Relaxed structures from a DFT study of an adlayer of atomic P on Si-terminated PtSi(011) (axes b < a < c)

They can include metastable forms and reference structures, such as a clean host or a free molecule. Learned potentials proposed many of the starting structures, and made any amorphous part.

A slab (PPt48Si48), relaxed in rev-vdW-DF2 with the first 48 atoms held:
97
Lattice="13.2958 0 0 -5.9615 11.8844 0 0 0 25" pbc="T T F"
Si 6.135 1.099 6
Si 12.101 1.52 6
Si 1.321 4.07 6
Si 7.286 4.491 6
Si -3.494 7.041 6
Si 2.472 7.462 6
Si 4.988 10.012 6
Si -2.342 10.433 6
Pt 3.877 0.831 6.859
Pt 8.06 2.352 6.859
Pt -0.938 3.802 6.859
Pt 3.245 5.323 6.859
Pt 7.544 6.773 6.859
Pt -1.569 8.294 6.859
Pt 2.729 9.744 6.859
Pt 6.912 11.265 6.859
Pt 10.164 0.376 7.21
Pt 1.167 1.826 7.21
Pt 5.35 3.347 7.21
Pt 9.648 4.797 7.21
Pt 0.535 6.318 7.21
Pt 4.834 7.768 7.21
Pt -4.279 9.289 7.21
Pt 0.019 10.739 7.21
Si 7.906 0.108 8.069
Si 10.422 2.658 8.069
Si 3.091 3.079 8.069
Si 5.607 5.629 8.069
Si -1.723 6.051 8.069
Si 0.793 8.601 8.069
Si 6.758 9.022 8.069
Si -4.021 11.572 8.069
Si 4.608 0.151 9.099
Si 7.124 2.701 9.099
Si -0.206 3.122 9.099
Si 2.31 5.672 9.099
Si 8.275 6.093 9.099
Si -2.505 8.643 9.099
Si 3.461 9.065 9.099
Si 5.977 11.615 9.099
Pt 0.567 0.984 9.958
Pt 4.866 2.433 9.958
Pt 9.049 3.955 9.958
Pt 0.051 5.405 9.958
Pt 4.234 6.926 9.958
Pt 8.533 8.376 9.958
Pt -0.58 9.897 9.958
Pt 3.719 11.347 9.958
Pt 2.131 3.439 10.249
Pt 6.343 4.917 10.227
Pt 6.953 0.481 10.266
Pt 11.178 1.976 10.269
Pt -2.667 6.417 10.261
Pt 1.549 7.912 10.259
Pt 5.793 9.371 10.304
Pt -3.271 10.875 10.281
Si 2.849 1.305 11.126
Si 8.946 1.639 11.121
Si -1.964 4.274 11.126
Si 4.101 4.616 11.122
Si 6.546 7.218 11.073
Si -0.677 7.585 11.129
Si 1.684 10.22 11.113
Si 7.79 10.573 11.106
Si -0.399 1.278 12.289
Si 5.534 1.649 12.289
Si 8.089 4.193 12.279
Si 0.738 4.652 12.298
Si 3.235 7.211 12.291
Si 9.256 7.587 12.268
Si -1.571 10.15 12.299
Si 4.366 10.617 12.265
Pt 1.58 2.487 13.047
Pt 5.746 3.959 13.009
Pt 10.064 5.402 13.05
Pt 10.559 1.014 13.051
Pt 0.924 6.95 13.059
Pt 5.193 8.482 13.059
Pt -3.888 9.893 13.097
Pt 0.396 11.363 13.051
Pt 3.579 0.435 13.209
Pt 7.849 1.914 13.205
Pt -1.209 3.422 13.21
Pt 7.287 6.368 13.153
Pt -1.769 7.857 13.217
Pt 2.411 9.386 13.197
Pt 6.708 10.896 13.186
Pt 3.041 4.922 13.264
Si 7.499 8.695 14.017
Si 5.011 6.1 14.06
Si 1.312 0.233 14.186
Si 3.834 2.73 14.168
Si 9.795 3.158 14.171
Si -0.971 5.71 14.191
Si 0.151 9.114 14.196
Si 2.682 11.661 14.179
P 5.948 7.696 15.397

A slab (PPt48Si48), relaxed in rev-vdW-DF2 with the first 48 atoms held:
97
Lattice="13.2958 0 0 -5.9615 11.8844 0 0 0 25" pbc="T T F"
Si 6.135 1.099 6
Si 12.101 1.52 6
Si 1.321 4.07 6
Si 7.286 4.491 6
Si -3.494 7.041 6
Si 2.472 7.462 6
Si 4.988 10.012 6
Si -2.342 10.433 6
Pt 3.877 0.831 6.859
Pt 8.06 2.352 6.859
Pt -0.938 3.802 6.859
Pt 3.245 5.323 6.859
Pt 7.544 6.773 6.859
Pt -1.569 8.294 6.859
Pt 2.729 9.744 6.859
Pt 6.912 11.265 6.859
Pt 10.164 0.376 7.21
Pt 1.167 1.826 7.21
Pt 5.35 3.347 7.21
Pt 9.648 4.797 7.21
Pt 0.535 6.318 7.21
Pt 4.834 7.768 7.21
Pt -4.279 9.289 7.21
Pt 0.019 10.739 7.21
Si 7.906 0.108 8.069
Si 10.422 2.658 8.069
Si 3.091 3.079 8.069
Si 5.607 5.629 8.069
Si -1.723 6.051 8.069
Si 0.793 8.601 8.069
Si 6.758 9.022 8.069
Si -4.021 11.572 8.069
Si 4.608 0.151 9.099
Si 7.124 2.701 9.099
Si -0.206 3.122 9.099
Si 2.31 5.672 9.099
Si 8.275 6.093 9.099
Si -2.505 8.643 9.099
Si 3.461 9.065 9.099
Si 5.977 11.615 9.099
Pt 0.567 0.984 9.958
Pt 4.866 2.433 9.958
Pt 9.049 3.955 9.958
Pt 0.051 5.405 9.958
Pt 4.234 6.926 9.958
Pt 8.533 8.376 9.958
Pt -0.58 9.897 9.958
Pt 3.719 11.347 9.958
Pt 6.951 0.5 10.231
Pt 11.17 1.956 10.294
Pt 2.138 3.446 10.268
Pt 6.362 4.938 10.268
Pt -2.679 6.413 10.263
Pt 1.524 7.909 10.263
Pt 5.812 9.385 10.26
Pt -3.273 10.876 10.257
Si 2.832 1.3 11.113
Si 8.945 1.642 11.137
Si -1.974 4.269 11.133
Si 4.133 4.604 11.122
Si 6.528 7.238 11.114
Si 1.729 10.221 11.055
Si 7.795 10.551 11.127
Si -0.712 7.582 11.166
Si -0.491 1.214 12.306
Si 5.511 1.678 12.269
Si 8.07 4.198 12.286
Si 0.689 4.596 12.292
Si 3.25 7.11 12.255
Si 9.246 7.597 12.307
Si -1.611 10.139 12.286
Si 4.38 10.533 12.293
Pt 0.38 11.363 12.882
Pt 1.514 2.42 13.036
Pt 5.247 8.331 13.012
Pt 5.735 3.956 13.057
Pt 10.044 5.424 13.06
Pt 0.877 6.884 13.052
Pt 2.465 9.24 13.097
Pt -3.909 9.899 13.067
Pt 3.559 0.442 13.189
Pt 10.479 0.897 13.178
Pt 7.843 1.927 13.22
Pt -1.279 3.365 13.221
Pt 3.011 4.854 13.199
Pt 7.275 6.361 13.194
Pt 6.68 10.807 13.208
Pt -1.744 7.908 13.328
Si 4.973 6.101 14.144
Si 1.277 0.182 14.161
Si 3.804 2.72 14.17
Si 9.756 3.156 14.194
Si -0.997 5.673 14.161
Si 7.486 8.65 14.169
Si 0.258 9.23 14.162
Si 2.483 11.574 14.163
P 2.003 9.816 15.584

A slab (PPt48Si48), relaxed in rev-vdW-DF2 with the first 48 atoms held:
97
Lattice="13.2958 0 0 -5.9615 11.8844 0 0 0 25" pbc="T T F"
Si 6.135 1.099 6
Si 12.101 1.52 6
Si 1.321 4.07 6
Si 7.286 4.491 6
Si -3.494 7.041 6
Si 2.472 7.462 6
Si 4.988 10.012 6
Si -2.342 10.433 6
Pt 3.877 0.831 6.859
Pt 8.06 2.352 6.859
Pt -0.938 3.802 6.859
Pt 3.245 5.323 6.859
Pt 7.544 6.773 6.859
Pt -1.569 8.294 6.859
Pt 2.729 9.744 6.859
Pt 6.912 11.265 6.859
Pt 10.164 0.376 7.21
Pt 1.167 1.826 7.21
Pt 5.35 3.347 7.21
Pt 9.648 4.797 7.21
Pt 0.535 6.318 7.21
Pt 4.834 7.768 7.21
Pt -4.279 9.289 7.21
Pt 0.019 10.739 7.21
Si 7.906 0.108 8.069
Si 10.422 2.658 8.069
Si 3.091 3.079 8.069
Si 5.607 5.629 8.069
Si -1.723 6.051 8.069
Si 0.793 8.601 8.069
Si 6.758 9.022 8.069
Si -4.021 11.572 8.069
Si 4.608 0.151 9.099
Si 7.124 2.701 9.099
Si -0.206 3.122 9.099
Si 2.31 5.672 9.099
Si 8.275 6.093 9.099
Si -2.505 8.643 9.099
Si 3.461 9.065 9.099
Si 5.977 11.615 9.099
Pt 0.567 0.984 9.958
Pt 4.866 2.433 9.958
Pt 9.049 3.955 9.958
Pt 0.051 5.405 9.958
Pt 4.234 6.926 9.958
Pt 8.533 8.376 9.958
Pt -0.58 9.897 9.958
Pt 3.719 11.347 9.958
Pt 6.955 0.473 10.268
Pt 11.181 1.964 10.272
Pt 2.142 3.439 10.266
Pt 6.36 4.95 10.258
Pt -2.673 6.408 10.254
Pt 1.554 7.909 10.26
Pt 5.793 9.37 10.269
Pt -3.287 10.882 10.289
Si 2.848 1.298 11.125
Si 8.949 1.64 11.12
Si -1.959 4.268 11.117
Si 4.129 4.615 11.126
Si 6.532 7.244 11.138
Si -0.676 7.578 11.114
Si 1.69 10.21 11.119
Si 7.763 10.567 11.172
Si 4.396 10.57 12.234
Si -0.415 1.222 12.28
Si 5.552 1.642 12.287
Si 8.073 4.193 12.282
Si 0.749 4.614 12.295
Si 3.26 7.167 12.301
Si 9.23 7.574 12.261
Si -1.577 10.132 12.29
Pt 5.756 3.95 13.012
Pt 10.054 5.388 13.041
Pt 0.93 6.924 13.035
Pt 0.408 11.339 13.05
Pt 10.547 0.975 13.051
Pt 1.57 2.427 13.052
Pt 5.205 8.411 13.08
Pt -3.906 9.861 13.099
Pt 3.609 0.42 13.197
Pt 7.855 1.899 13.204
Pt -1.212 3.394 13.19
Pt 3.052 4.881 13.22
Pt 7.278 6.378 13.226
Pt -1.767 7.832 13.196
Pt 2.443 9.351 13.193
Pt 6.702 10.894 13.311
Si 1.347 0.182 14.142
Si 9.798 3.143 14.147
Si 3.85 2.731 14.185
Si -0.965 5.681 14.169
Si 5.016 6.099 14.169
Si 0.166 9.081 14.154
Si 2.693 11.623 14.155
Si 7.652 8.57 14.29
P 5.875 9.54 15.201

A slab (P4Pt48Si48), relaxed in rev-vdW-DF2 with the first 48 atoms held:
100
Lattice="13.2958 0 0 -5.9615 11.8844 0 0 0 25" pbc="T T F"
Si 6.135 1.099 6
Si 12.101 1.52 6
Si 1.321 4.07 6
Si 7.286 4.491 6
Si -3.494 7.041 6
Si 2.472 7.462 6
Si 4.988 10.012 6
Si -2.342 10.433 6
Pt 3.877 0.831 6.859
Pt 8.06 2.352 6.859
Pt -0.938 3.802 6.859
Pt 3.245 5.323 6.859
Pt 7.544 6.773 6.859
Pt -1.569 8.294 6.859
Pt 2.729 9.744 6.859
Pt 6.912 11.265 6.859
Pt 10.164 0.376 7.21
Pt 1.167 1.826 7.21
Pt 5.35 3.347 7.21
Pt 9.648 4.797 7.21
Pt 0.535 6.318 7.21
Pt 4.834 7.768 7.21
Pt -4.279 9.289 7.21
Pt 0.019 10.739 7.21
Si 7.906 0.108 8.069
Si 10.422 2.658 8.069
Si 3.091 3.079 8.069
Si 5.607 5.629 8.069
Si -1.723 6.051 8.069
Si 0.793 8.601 8.069
Si 6.758 9.022 8.069
Si -4.021 11.572 8.069
Si 4.608 0.151 9.099
Si 7.124 2.701 9.099
Si -0.206 3.122 9.099
Si 2.31 5.672 9.099
Si 8.275 6.093 9.099
Si -2.505 8.643 9.099
Si 3.461 9.065 9.099
Si 5.977 11.615 9.099
Pt 0.567 0.984 9.958
Pt 4.866 2.433 9.958
Pt 9.049 3.955 9.958
Pt 0.051 5.405 9.958
Pt 4.234 6.926 9.958
Pt 8.533 8.376 9.958
Pt -0.58 9.897 9.958
Pt 3.719 11.347 9.958
Pt 6.935 0.456 10.24
Pt 2.127 3.429 10.248
Pt 1.543 7.904 10.238
Pt 11.168 1.955 10.328
Pt 6.348 4.93 10.32
Pt -2.675 6.408 10.278
Pt 5.801 9.375 10.261
Pt -3.263 10.879 10.254
Si 2.849 1.288 11.109
Si 8.907 1.666 11.09
Si -1.95 4.274 11.129
Si 4.087 4.644 11.104
Si 6.529 7.249 11.125
Si -0.686 7.59 11.117
Si 1.699 10.202 11.098
Si 7.802 10.553 11.107
Si -0.402 1.237 12.271
Si 5.553 1.697 12.283
Si 8.058 4.229 12.27
Si 0.734 4.667 12.284
Si 3.239 7.198 12.273
Si 9.216 7.641 12.287
Si -1.56 10.148 12.282
Si 4.409 10.607 12.281
Pt 0.917 6.992 13.012
Pt -3.862 9.946 13.033
Pt 10.628 1.048 13.11
Pt 1.539 2.437 13.057
Pt 5.764 4.05 13.088
Pt 10.014 5.427 13.074
Pt 5.2 8.401 13.073
Pt 0.382 11.347 13.078
Pt 3.612 0.469 13.219
Pt 7.83 1.919 13.197
Pt -1.165 3.471 13.233
Pt 2.986 4.912 13.221
Pt 7.301 6.46 13.237
Pt -1.798 7.859 13.2
Pt 2.445 9.392 13.213
Pt 6.71 10.812 13.18
Si 3.773 2.749 14.096
Si 9.847 3.218 14.108
Si 5.019 6.211 14.117
Si 2.631 11.661 14.096
Si 1.303 0.181 14.152
Si -0.959 5.745 14.163
Si 7.537 8.723 14.192
Si 0.137 9.097 14.171
P 10.075 0.594 15.533
P 5.236 3.621 15.536
P 8.56 2.315 15.678
P 3.711 5.331 15.673

A slab (P4Pt48Si48), relaxed in rev-vdW-DF2 with the first 48 atoms held:
100
Lattice="13.2958 0 0 -5.9615 11.8844 0 0 0 25" pbc="T T F"
Si 6.135 1.099 6
Si 12.101 1.52 6
Si 1.321 4.07 6
Si 7.286 4.491 6
Si -3.494 7.041 6
Si 2.472 7.462 6
Si 4.988 10.012 6
Si -2.342 10.433 6
Pt 3.877 0.831 6.859
Pt 8.06 2.352 6.859
Pt -0.938 3.802 6.859
Pt 3.245 5.323 6.859
Pt 7.544 6.773 6.859
Pt -1.569 8.294 6.859
Pt 2.729 9.744 6.859
Pt 6.912 11.265 6.859
Pt 10.164 0.376 7.21
Pt 1.167 1.826 7.21
Pt 5.35 3.347 7.21
Pt 9.648 4.797 7.21
Pt 0.535 6.318 7.21
Pt 4.834 7.768 7.21
Pt -4.279 9.289 7.21
Pt 0.019 10.739 7.21
Si 7.906 0.108 8.069
Si 10.422 2.658 8.069
Si 3.091 3.079 8.069
Si 5.607 5.629 8.069
Si -1.723 6.051 8.069
Si 0.793 8.601 8.069
Si 6.758 9.022 8.069
Si -4.021 11.572 8.069
Si 4.608 0.151 9.099
Si 7.124 2.701 9.099
Si -0.206 3.122 9.099
Si 2.31 5.672 9.099
Si 8.275 6.093 9.099
Si -2.505 8.643 9.099
Si 3.461 9.065 9.099
Si 5.977 11.615 9.099
Pt 0.567 0.984 9.958
Pt 4.866 2.433 9.958
Pt 9.049 3.955 9.958
Pt 0.051 5.405 9.958
Pt 4.234 6.926 9.958
Pt 8.533 8.376 9.958
Pt -0.58 9.897 9.958
Pt 3.719 11.347 9.958
Pt 2.121 3.417 10.25
Pt 6.95 0.473 10.258
Pt 11.181 1.978 10.261
Pt 6.342 4.913 10.307
Pt -2.679 6.415 10.259
Pt 1.552 7.92 10.261
Pt 5.789 9.359 10.25
Pt -3.286 10.855 10.306
Si 2.875 1.284 11.09
Si 8.948 1.639 11.106
Si -1.971 4.279 11.127
Si 4.087 4.638 11.107
Si 6.543 7.227 11.09
Si -0.68 7.581 11.107
Si 1.696 10.221 11.126
Si 7.755 10.58 11.109
Si -0.451 1.236 12.278
Si 5.579 1.714 12.276
Si 8.095 4.229 12.272
Si 0.703 4.647 12.286
Si 3.216 7.179 12.278
Si 9.246 7.655 12.277
Si -1.532 10.17 12.272
Si 4.369 10.59 12.286
Pt 10.522 1.018 13.033
Pt 10.042 5.443 13.045
Pt 0.895 6.959 13.03
Pt 0.413 11.387 13.045
Pt 1.514 2.429 13.056
Pt 5.819 4.038 13.114
Pt 5.18 8.372 13.058
Pt -3.809 9.979 13.113
Pt 3.662 0.512 13.216
Pt 7.866 1.933 13.184
Pt -1.231 3.423 13.212
Pt 2.98 4.897 13.219
Pt 7.329 6.456 13.216
Pt -1.761 7.873 13.185
Pt 2.434 9.365 13.212
Pt 6.645 10.84 13.22
Si 1.361 0.232 14.098
Si 3.776 2.774 14.104
Si 5.027 6.175 14.099
Si 7.442 8.718 14.103
Si 9.796 3.183 14.184
Si -0.991 5.712 14.177
Si 0.167 9.125 14.186
Si 2.674 11.655 14.175
P 5.244 3.591 15.555
P -4.384 9.533 15.554
P 3.741 5.322 15.687
P 7.41 11.265 15.687

A slab (P4Pt48Si48), relaxed in rev-vdW-DF2 with the first 48 atoms held:
100
Lattice="13.2958 0 0 -5.9615 11.8844 0 0 0 25" pbc="T T F"
Si 6.135 1.099 6
Si 12.101 1.52 6
Si 1.321 4.07 6
Si 7.286 4.491 6
Si -3.494 7.041 6
Si 2.472 7.462 6
Si 4.988 10.012 6
Si -2.342 10.433 6
Pt 3.877 0.831 6.859
Pt 8.06 2.352 6.859
Pt -0.938 3.802 6.859
Pt 3.245 5.323 6.859
Pt 7.544 6.773 6.859
Pt -1.569 8.294 6.859
Pt 2.729 9.744 6.859
Pt 6.912 11.265 6.859
Pt 10.164 0.376 7.21
Pt 1.167 1.826 7.21
Pt 5.35 3.347 7.21
Pt 9.648 4.797 7.21
Pt 0.535 6.318 7.21
Pt 4.834 7.768 7.21
Pt -4.279 9.289 7.21
Pt 0.019 10.739 7.21
Si 7.906 0.108 8.069
Si 10.422 2.658 8.069
Si 3.091 3.079 8.069
Si 5.607 5.629 8.069
Si -1.723 6.051 8.069
Si 0.793 8.601 8.069
Si 6.758 9.022 8.069
Si -4.021 11.572 8.069
Si 4.608 0.151 9.099
Si 7.124 2.701 9.099
Si -0.206 3.122 9.099
Si 2.31 5.672 9.099
Si 8.275 6.093 9.099
Si -2.505 8.643 9.099
Si 3.461 9.065 9.099
Si 5.977 11.615 9.099
Pt 0.567 0.984 9.958
Pt 4.866 2.433 9.958
Pt 9.049 3.955 9.958
Pt 0.051 5.405 9.958
Pt 4.234 6.926 9.958
Pt 8.533 8.376 9.958
Pt -0.58 9.897 9.958
Pt 3.719 11.347 9.958
Pt 1.523 7.887 10.249
Pt 5.81 9.381 10.246
Pt -3.285 10.854 10.222
Pt 6.936 0.461 10.272
Pt 11.159 1.937 10.266
Pt 2.13 3.439 10.303
Pt 6.358 4.929 10.28
Pt -2.679 6.407 10.33
Si 1.729 10.202 11.044
Si 2.865 1.28 11.05
Si 8.928 1.649 11.098
Si -1.93 4.254 11.097
Si 4.13 4.627 11.113
Si 6.527 7.245 11.115
Si 7.775 10.562 11.138
Si -0.708 7.613 11.153
Si 5.564 1.745 12.233
Si -0.426 1.268 12.31
Si 8.109 4.289 12.299
Si 0.722 4.673 12.263
Si 3.327 7.173 12.271
Si 9.243 7.652 12.29
Si -1.517 10.202 12.284
Si 4.445 10.581 12.276
Pt 1.565 2.541 13.035
Pt 5.279 8.43 13.038
Pt -3.857 9.941 13.007
Pt 0.418 11.508 12.995
Pt 3.601 0.487 13.133
Pt 5.782 3.984 13.136
Pt 10.095 5.563 13.137
Pt 0.956 6.933 13.057
Pt 2.493 9.324 13.078
Pt 10.534 0.939 13.174
Pt 7.895 2.01 13.21
Pt -1.224 3.417 13.214
Pt 3.082 4.95 13.213
Pt 7.274 6.416 13.2
Pt -1.697 8.016 13.328
Pt 6.72 10.881 13.291
Si 1.349 0.187 14.098
Si 3.864 2.774 14.073
Si 9.834 3.155 14.116
Si -0.932 5.82 14.146
Si 2.625 11.582 14.096
Si 5.008 6.198 14.214
Si 7.53 8.702 14.183
Si 0.315 9.192 14.165
P 2.228 1.839 15.413
P 0.832 11.029 15.464
P 9.943 4.841 15.566
P -1.138 4.233 15.687

A slab (P4Pt48Si48), relaxed in rev-vdW-DF2 with the first 48 atoms held:
100
Lattice="13.2958 0 0 -5.9615 11.8844 0 0 0 25" pbc="T T F"
Si 6.135 1.099 6
Si 12.101 1.52 6
Si 1.321 4.07 6
Si 7.286 4.491 6
Si -3.494 7.041 6
Si 2.472 7.462 6
Si 4.988 10.012 6
Si -2.342 10.433 6
Pt 3.877 0.831 6.859
Pt 8.06 2.352 6.859
Pt -0.938 3.802 6.859
Pt 3.245 5.323 6.859
Pt 7.544 6.773 6.859
Pt -1.569 8.294 6.859
Pt 2.729 9.744 6.859
Pt 6.912 11.265 6.859
Pt 10.164 0.376 7.21
Pt 1.167 1.826 7.21
Pt 5.35 3.347 7.21
Pt 9.648 4.797 7.21
Pt 0.535 6.318 7.21
Pt 4.834 7.768 7.21
Pt -4.279 9.289 7.21
Pt 0.019 10.739 7.21
Si 7.906 0.108 8.069
Si 10.422 2.658 8.069
Si 3.091 3.079 8.069
Si 5.607 5.629 8.069
Si -1.723 6.051 8.069
Si 0.793 8.601 8.069
Si 6.758 9.022 8.069
Si -4.021 11.572 8.069
Si 4.608 0.151 9.099
Si 7.124 2.701 9.099
Si -0.206 3.122 9.099
Si 2.31 5.672 9.099
Si 8.275 6.093 9.099
Si -2.505 8.643 9.099
Si 3.461 9.065 9.099
Si 5.977 11.615 9.099
Pt 0.567 0.984 9.958
Pt 4.866 2.433 9.958
Pt 9.049 3.955 9.958
Pt 0.051 5.405 9.958
Pt 4.234 6.926 9.958
Pt 8.533 8.376 9.958
Pt -0.58 9.897 9.958
Pt 3.719 11.347 9.958
Pt 1.531 7.887 10.248
Pt 5.8 9.364 10.236
Pt 6.934 0.465 10.276
Pt 11.148 1.94 10.259
Pt 2.135 3.444 10.287
Pt 6.36 4.938 10.254
Pt -2.681 6.396 10.324
Pt -3.262 10.867 10.289
Si 2.835 1.308 11.11
Si 8.917 1.654 11.1
Si -1.917 4.248 11.11
Si 4.136 4.613 11.138
Si 6.523 7.229 11.13
Si -0.694 7.594 11.139
Si 1.721 10.204 11.056
Si 7.777 10.576 11.056
Si 4.364 10.573 12.247
Si -0.476 1.278 12.284
Si 5.516 1.806 12.264
Si 8.106 4.325 12.294
Si 0.752 4.604 12.303
Si 3.315 7.106 12.279
Si 9.278 7.658 12.274
Si -1.48 10.212 12.252
Pt -3.747 9.949 12.99
Pt 0.375 11.556 13.004
Pt 10.475 0.951 13.149
Pt 1.526 2.409 13.115
Pt 5.796 4.068 13.074
Pt 10.098 5.559 13.14
Pt 0.973 6.894 13.06
Pt 5.238 8.379 13.054
Pt 2.49 9.291 13.085
Pt 6.636 10.868 13.092
Pt 3.603 0.535 13.193
Pt 7.855 2.042 13.194
Pt -1.22 3.404 13.243
Pt 3.058 4.861 13.244
Pt 7.321 6.495 13.269
Pt -1.652 7.99 13.31
Si 1.278 0.102 14.083
Si 9.813 3.158 14.113
Si 7.498 8.83 14.117
Si 0.327 9.195 14.142
Si 2.584 11.575 14.082
Si 3.875 2.766 14.232
Si -0.922 5.8 14.15
Si 4.998 6.155 14.218
P -4.39 10.101 15.432
P 0.789 11.028 15.453
P 9.926 4.848 15.568
P -1.157 4.247 15.717

A slab (P8Pt48Si48), relaxed in rev-vdW-DF2 with the first 48 atoms held:
104
Lattice="13.2958 0 0 -5.9615 11.8844 0 0 0 25" pbc="T T F"
Si 6.135 1.099 6
Si 12.101 1.52 6
Si 1.321 4.07 6
Si 7.286 4.491 6
Si -3.494 7.041 6
Si 2.472 7.462 6
Si 4.988 10.012 6
Si -2.342 10.433 6
Pt 3.877 0.831 6.859
Pt 8.06 2.352 6.859
Pt -0.938 3.802 6.859
Pt 3.245 5.323 6.859
Pt 7.544 6.773 6.859
Pt -1.569 8.294 6.859
Pt 2.729 9.744 6.859
Pt 6.912 11.265 6.859
Pt 10.164 0.376 7.21
Pt 1.167 1.826 7.21
Pt 5.35 3.347 7.21
Pt 9.648 4.797 7.21
Pt 0.535 6.318 7.21
Pt 4.834 7.768 7.21
Pt -4.279 9.289 7.21
Pt 0.019 10.739 7.21
Si 7.906 0.108 8.069
Si 10.422 2.658 8.069
Si 3.091 3.079 8.069
Si 5.607 5.629 8.069
Si -1.723 6.051 8.069
Si 0.793 8.601 8.069
Si 6.758 9.022 8.069
Si -4.021 11.572 8.069
Si 4.608 0.151 9.099
Si 7.124 2.701 9.099
Si -0.206 3.122 9.099
Si 2.31 5.672 9.099
Si 8.275 6.093 9.099
Si -2.505 8.643 9.099
Si 3.461 9.065 9.099
Si 5.977 11.615 9.099
Pt 0.567 0.984 9.958
Pt 4.866 2.433 9.958
Pt 9.049 3.955 9.958
Pt 0.051 5.405 9.958
Pt 4.234 6.926 9.958
Pt 8.533 8.376 9.958
Pt -0.58 9.897 9.958
Pt 3.719 11.347 9.958
Pt 6.931 0.443 10.25
Pt -2.697 6.384 10.249
Pt 5.785 9.356 10.249
Pt 11.162 1.953 10.307
Pt 2.118 3.415 10.25
Pt 6.349 4.925 10.306
Pt 1.534 7.895 10.307
Pt -3.28 10.867 10.308
Si 2.874 1.292 11.1
Si 8.906 1.666 11.091
Si -1.939 4.263 11.098
Si 4.094 4.636 11.093
Si 6.544 7.234 11.097
Si -0.723 7.608 11.09
Si 1.728 10.206 11.098
Si 7.759 10.579 11.091
Si -0.406 1.26 12.262
Si 5.568 1.742 12.28
Si 8.076 4.232 12.263
Si 0.753 4.713 12.28
Si 3.261 7.203 12.262
Si 9.234 7.685 12.281
Si -1.553 10.174 12.262
Si 4.419 10.657 12.281
Pt 10.62 1.11 13.1
Pt 1.529 2.457 13.071
Pt 5.804 4.081 13.098
Pt 10.011 5.432 13.072
Pt 0.991 7.052 13.101
Pt 5.195 8.403 13.072
Pt -3.822 10.023 13.101
Pt 0.381 11.373 13.073
Pt 3.664 0.539 13.235
Pt 7.831 1.937 13.201
Pt -1.152 3.509 13.234
Pt 3.015 4.907 13.201
Pt 7.328 6.48 13.234
Pt -1.797 7.879 13.2
Pt 2.515 9.452 13.234
Pt 6.684 10.849 13.2
Si 1.358 0.27 14.118
Si 3.802 2.792 14.118
Si 9.839 3.243 14.118
Si -1.013 5.761 14.118
Si 5.024 6.216 14.118
Si 7.467 8.732 14.118
Si 0.21 9.185 14.118
Si 2.654 11.705 14.119
P 10.086 0.668 15.555
P 5.272 3.638 15.556
P 0.458 6.61 15.554
P -4.357 9.58 15.554
P 8.552 2.366 15.694
P 3.736 5.337 15.694
P -1.077 8.308 15.695
P 7.404 11.279 15.694

A slab (P8Pt48Si48), relaxed in rev-vdW-DF2 with the first 48 atoms held:
104
Lattice="13.2958 0 0 -5.9615 11.8844 0 0 0 25" pbc="T T F"
Si 6.135 1.099 6
Si 12.101 1.52 6
Si 1.321 4.07 6
Si 7.286 4.491 6
Si -3.494 7.041 6
Si 2.472 7.462 6
Si 4.988 10.012 6
Si -2.342 10.433 6
Pt 3.877 0.831 6.859
Pt 8.06 2.352 6.859
Pt -0.938 3.802 6.859
Pt 3.245 5.323 6.859
Pt 7.544 6.773 6.859
Pt -1.569 8.294 6.859
Pt 2.729 9.744 6.859
Pt 6.912 11.265 6.859
Pt 10.164 0.376 7.21
Pt 1.167 1.826 7.21
Pt 5.35 3.347 7.21
Pt 9.648 4.797 7.21
Pt 0.535 6.318 7.21
Pt 4.834 7.768 7.21
Pt -4.279 9.289 7.21
Pt 0.019 10.739 7.21
Si 7.906 0.108 8.069
Si 10.422 2.658 8.069
Si 3.091 3.079 8.069
Si 5.607 5.629 8.069
Si -1.723 6.051 8.069
Si 0.793 8.601 8.069
Si 6.758 9.022 8.069
Si -4.021 11.572 8.069
Si 4.608 0.151 9.099
Si 7.124 2.701 9.099
Si -0.206 3.122 9.099
Si 2.31 5.672 9.099
Si 8.275 6.093 9.099
Si -2.505 8.643 9.099
Si 3.461 9.065 9.099
Si 5.977 11.615 9.099
Pt 0.567 0.984 9.958
Pt 4.866 2.433 9.958
Pt 9.049 3.955 9.958
Pt 0.051 5.405 9.958
Pt 4.234 6.926 9.958
Pt 8.533 8.376 9.958
Pt -0.58 9.897 9.958
Pt 3.719 11.347 9.958
Pt 6.931 0.442 10.245
Pt 11.166 1.948 10.315
Pt 2.117 3.423 10.257
Pt 6.357 4.945 10.335
Pt -2.691 6.376 10.254
Pt 1.537 7.889 10.307
Pt 5.792 9.361 10.25
Pt -3.276 10.889 10.267
Si 2.865 1.295 11.101
Si 8.907 1.666 11.089
Si -1.93 4.254 11.109
Si 4.095 4.64 11.091
Si 6.547 7.251 11.142
Si -0.717 7.599 11.099
Si 1.726 10.201 11.088
Si 7.752 10.583 11.128
Si 9.261 7.62 12.233
Si -1.542 10.147 12.247
Si -0.393 1.246 12.286
Si 5.569 1.742 12.268
Si 8.074 4.233 12.263
Si 0.772 4.676 12.292
Si 3.265 7.188 12.266
Si 4.417 10.649 12.266
Pt 5.204 8.4 13.024
Pt -3.861 9.96 12.984
Pt 10.609 1.095 13.114
Pt 1.568 2.397 13.082
Pt 5.804 4.091 13.112
Pt 10.022 5.41 13.07
Pt 0.989 7.035 13.101
Pt 0.386 11.357 13.07
Pt 3.69 0.491 13.218
Pt 7.814 1.939 13.188
Pt -1.134 3.482 13.244
Pt 3.03 4.897 13.208
Pt -1.8 7.876 13.213
Pt 2.515 9.436 13.22
Pt 7.352 6.499 13.29
Pt 6.668 10.872 13.286
Si 3.818 2.767 14.114
Si 9.841 3.227 14.12
Si -1.004 5.75 14.118
Si 5.063 6.238 14.147
Si 0.216 9.17 14.12
Si 2.63 11.693 14.103
Si 1.491 0.129 14.166
Si 7.744 8.712 14.162
P 10.001 0.686 15.572
P 5.272 3.652 15.554
P 0.441 6.616 15.57
P 8.487 2.399 15.669
P 3.726 5.345 15.68
P -1.09 8.32 15.693
P 6.467 9.805 15.671
P 7.175 11.843 15.674
